Relaxed surfaces of Sr5Mn5O13 (P4/m)

Miller indices refer to the conventional cell with roughly a = 8.6 Å, c = 3.8 Å. A slab's termination, or an adsorbate's site, needn't be the most stable one. Unless it was free, the lattice is the bulk crystal's, which may come from another functional.

A (100) slab with CO added as an adsorbate (1 C, 10 Mn, 27 O and 10 Sr atoms), relaxed in r2SCAN+U with the first 13 atoms held:
48
Lattice="7.6237 0 0 -3.8118 8.6175 0 0 0 24.027" pbc="T T F"
O 3.742 2.428 6.791
Sr -0.031 8.463 6.821
O 0.071 2.868 7.081
Mn 5.729 2.538 7.226
Mn 1.907 2.563 7.276
O -1.68 6.721 7.372
O 1.778 6.813 7.514
O 1.947 0.804 8.261
O 5.653 0.806 8.324
Sr -0.008 5.174 8.287
Sr 3.846 5.391 8.258
O 2.078 3.664 8.768
O 5.592 3.657 8.944
Mn -1.971 7.701 8.982
Mn 1.912 7.722 9.031
O 0.089 7.896 9.431
O 3.733 7.9 9.494
Sr -0.017 1.823 9.668
Sr 3.813 1.879 9.779
O -1.949 6.109 10.138
O 1.93 6.125 10.157
O -0.019 4.283 10.696
Mn 1.905 4.319 10.741
Mn 5.7 4.318 10.746
O 3.81 4.338 10.86
O 1.883 2.468 11.397
O 5.732 2.476 11.395
Sr 0.006 6.741 11.677
Sr 3.8 6.81 11.779
O 3.807 0.828 12.246
O -0.001 0.838 12.257
Mn 1.882 0.943 12.554
Mn 5.73 0.946 12.556
O -1.855 4.956 12.644
O 1.775 4.998 12.841
Sr 3.785 3.418 13.148
Sr -0.008 3.29 13.174
O -1.841 7.832 13.165
O 1.843 7.835 13.168
O 2.042 1.824 14.068
O 5.564 1.843 14.066
Mn -1.797 6.124 14.276
Mn 1.82 6.118 14.364
Sr 3.834 0.145 14.786
O 3.819 5.833 14.756
O 0.042 6.286 14.853
C 3.232 6.616 15.722
O 3.817 7.151 16.623

A (100) slab with CO added as an adsorbate (1 C, 10 Mn, 27 O and 10 Sr atoms), relaxed in r2SCAN+U with the first 13 atoms held:
48
Lattice="7.6237 0 0 -3.8118 8.6175 0 0 0 24.027" pbc="T T F"
O 3.742 2.428 6.791
Sr -0.031 8.463 6.821
O 0.071 2.868 7.081
Mn 5.729 2.538 7.226
Mn 1.907 2.563 7.276
O -1.68 6.721 7.372
O 1.778 6.813 7.514
O 1.947 0.804 8.261
O 5.653 0.806 8.324
Sr -0.008 5.174 8.287
Sr 3.846 5.391 8.258
O 2.078 3.664 8.768
O 5.592 3.657 8.944
Mn -1.977 7.698 8.977
Mn 1.912 7.721 9.032
O 0.09 7.895 9.434
O 3.73 7.902 9.491
Sr -0.021 1.821 9.666
Sr 3.818 1.882 9.788
O -1.955 6.112 10.127
O 1.933 6.117 10.157
O -0.011 4.28 10.67
Mn 1.905 4.316 10.739
Mn 5.703 4.319 10.742
O 3.81 4.33 10.87
O 1.87 2.474 11.387
O 5.741 2.474 11.397
Sr -0.015 6.734 11.683
Sr 3.81 6.808 11.802
O 3.805 0.833 12.249
O -0.008 0.841 12.259
Mn 1.877 0.958 12.548
Mn 5.727 0.956 12.566
O -1.81 4.962 12.594
O 1.764 4.977 12.739
Sr -0.029 3.301 13.173
Sr 3.803 3.475 13.201
O -1.848 7.846 13.156
O 1.842 7.844 13.21
O 2.015 1.833 14.071
O 5.565 1.847 14.079
Mn 1.905 6.059 14.246
Mn -1.934 6.094 14.28
O 3.739 5.763 14.484
Sr 3.798 0.089 14.726
O 0.057 6.2 14.716
C -2.728 8.427 15.955
O -0.006 0.019 16.155

A (100) slab with H2O added as an adsorbate (2 H, 10 Mn, 27 O and 10 Sr atoms), relaxed in r2SCAN+U with the first 13 atoms held:
49
Lattice="7.6237 0 0 -3.8118 8.6175 0 0 0 24.027" pbc="T T F"
O 3.742 2.428 6.791
Sr -0.031 8.463 6.821
O 0.071 2.868 7.081
Mn 5.729 2.538 7.226
Mn 1.907 2.563 7.276
O -1.68 6.721 7.372
O 1.778 6.813 7.514
O 1.947 0.804 8.261
O 5.653 0.806 8.324
Sr -0.008 5.174 8.287
Sr 3.846 5.391 8.258
O 2.078 3.664 8.768
O 5.592 3.657 8.944
Mn -1.978 7.698 8.979
Mn 1.913 7.722 9.032
O 0.092 7.897 9.439
O 3.73 7.905 9.493
Sr -0.024 1.823 9.666
Sr 3.82 1.884 9.789
O -1.958 6.11 10.127
O 1.936 6.118 10.157
O -0.012 4.288 10.679
Mn 1.906 4.317 10.739
Mn 5.7 4.319 10.744
O 3.809 4.323 10.873
O 1.865 2.476 11.388
O 5.744 2.476 11.402
Sr -0.01 6.735 11.681
Sr 3.809 6.809 11.802
O -0.012 0.837 12.262
O 3.805 0.862 12.27
Mn 1.871 0.955 12.536
Mn 5.72 0.962 12.579
O -1.827 4.958 12.594
O 1.785 4.976 12.755
O -1.837 7.841 13.109
Sr -0.033 3.314 13.169
Sr 3.8 3.472 13.212
O 1.832 7.851 13.22
O 1.964 1.823 14.079
O 5.569 1.848 14.097
Mn 1.907 6.074 14.249
Mn -1.917 6.102 14.269
O 3.742 5.841 14.518
O 0.067 6.191 14.701
Sr 3.778 0.075 14.765
H 1.244 0.67 15.266
H -3.149 7.933 15.736
O -2.468 8.585 15.954

A (100) slab with H2O added as an adsorbate (2 H, 10 Mn, 27 O and 10 Sr atoms), relaxed in r2SCAN+U with the first 13 atoms held:
49
Lattice="7.6237 0 0 -3.8118 8.6175 0 0 0 24.027" pbc="T T F"
O 3.742 2.428 6.791
Sr -0.031 8.463 6.821
O 0.071 2.868 7.081
Mn 5.729 2.538 7.226
Mn 1.907 2.563 7.276
O -1.68 6.721 7.372
O 1.778 6.813 7.514
O 1.947 0.804 8.261
O 5.653 0.806 8.324
Sr -0.008 5.174 8.287
Sr 3.846 5.391 8.258
O 2.078 3.664 8.768
O 5.592 3.657 8.944
Mn -1.981 7.7 8.976
Mn 1.912 7.724 9.03
O 0.089 7.894 9.43
O 3.729 7.913 9.495
Sr -0.012 1.827 9.672
Sr 3.812 1.887 9.795
O -1.971 6.111 10.128
O 1.942 6.123 10.157
O -0.011 4.3 10.685
Mn 5.702 4.322 10.747
Mn 1.905 4.321 10.752
O 3.81 4.322 10.884
O 1.853 2.484 11.436
O 5.771 2.466 11.388
Sr -0.012 6.742 11.658
Sr 3.78 6.818 11.778
O 3.804 0.871 12.24
O 0.006 0.804 12.297
Mn 5.726 0.957 12.548
Mn 1.899 0.955 12.599
O -1.816 4.966 12.596
O 1.764 5.06 12.875
O 1.783 7.826 13.13
Sr -0.01 3.31 13.19
Sr 3.776 3.479 13.217
O -1.775 7.832 13.23
O 2.055 1.831 14.116
O 5.581 1.854 14.061
Mn -2.059 6.104 14.242
Mn 1.97 6.128 14.382
O 3.735 5.658 14.592
Sr 3.928 0.126 14.788
O -0.091 5.895 14.875
H 0.064 5.921 15.827
O 1.767 7.236 15.989
H 2.632 7.417 16.363

A (100) slab (10 Mn, 26 O and 10 Sr atoms), relaxed in r2SCAN+U with the first 13 atoms held:
46
Lattice="7.6237 0 0 -3.8118 8.6175 0 0 0 24.027" pbc="T T F"
O 3.742 2.428 6.791
Sr -0.031 8.463 6.821
O 0.071 2.868 7.081
Mn 5.729 2.538 7.226
Mn 1.907 2.563 7.276
O -1.68 6.721 7.372
O 1.778 6.813 7.514
O 1.947 0.804 8.261
O 5.653 0.806 8.324
Sr -0.008 5.174 8.287
Sr 3.846 5.391 8.258
O 2.078 3.664 8.768
O 5.592 3.657 8.944
Mn -1.978 7.698 8.978
Mn 1.912 7.721 9.032
O 0.089 7.893 9.432
O 3.731 7.903 9.492
Sr -0.02 1.821 9.665
Sr 3.817 1.882 9.789
O -1.956 6.112 10.128
O 1.934 6.118 10.159
O -0.01 4.281 10.669
Mn 1.904 4.316 10.74
Mn 5.704 4.319 10.742
O 3.809 4.33 10.872
O 1.868 2.474 11.386
O 5.744 2.474 11.395
Sr -0.015 6.733 11.681
Sr 3.81 6.81 11.807
O 3.809 0.831 12.241
O -0.007 0.836 12.256
Mn 1.876 0.958 12.551
Mn 5.728 0.956 12.559
O -1.805 4.958 12.592
O 1.756 4.98 12.745
Sr -0.025 3.293 13.176
Sr 3.802 3.478 13.202
O -1.84 7.847 13.17
O 1.836 7.845 13.21
O 2.032 1.838 14.068
O 5.565 1.841 14.078
Mn -1.936 6.092 14.276
Mn 1.902 6.06 14.251
O 3.732 5.756 14.481
Sr 3.803 0.098 14.701
O 0.054 6.215 14.739
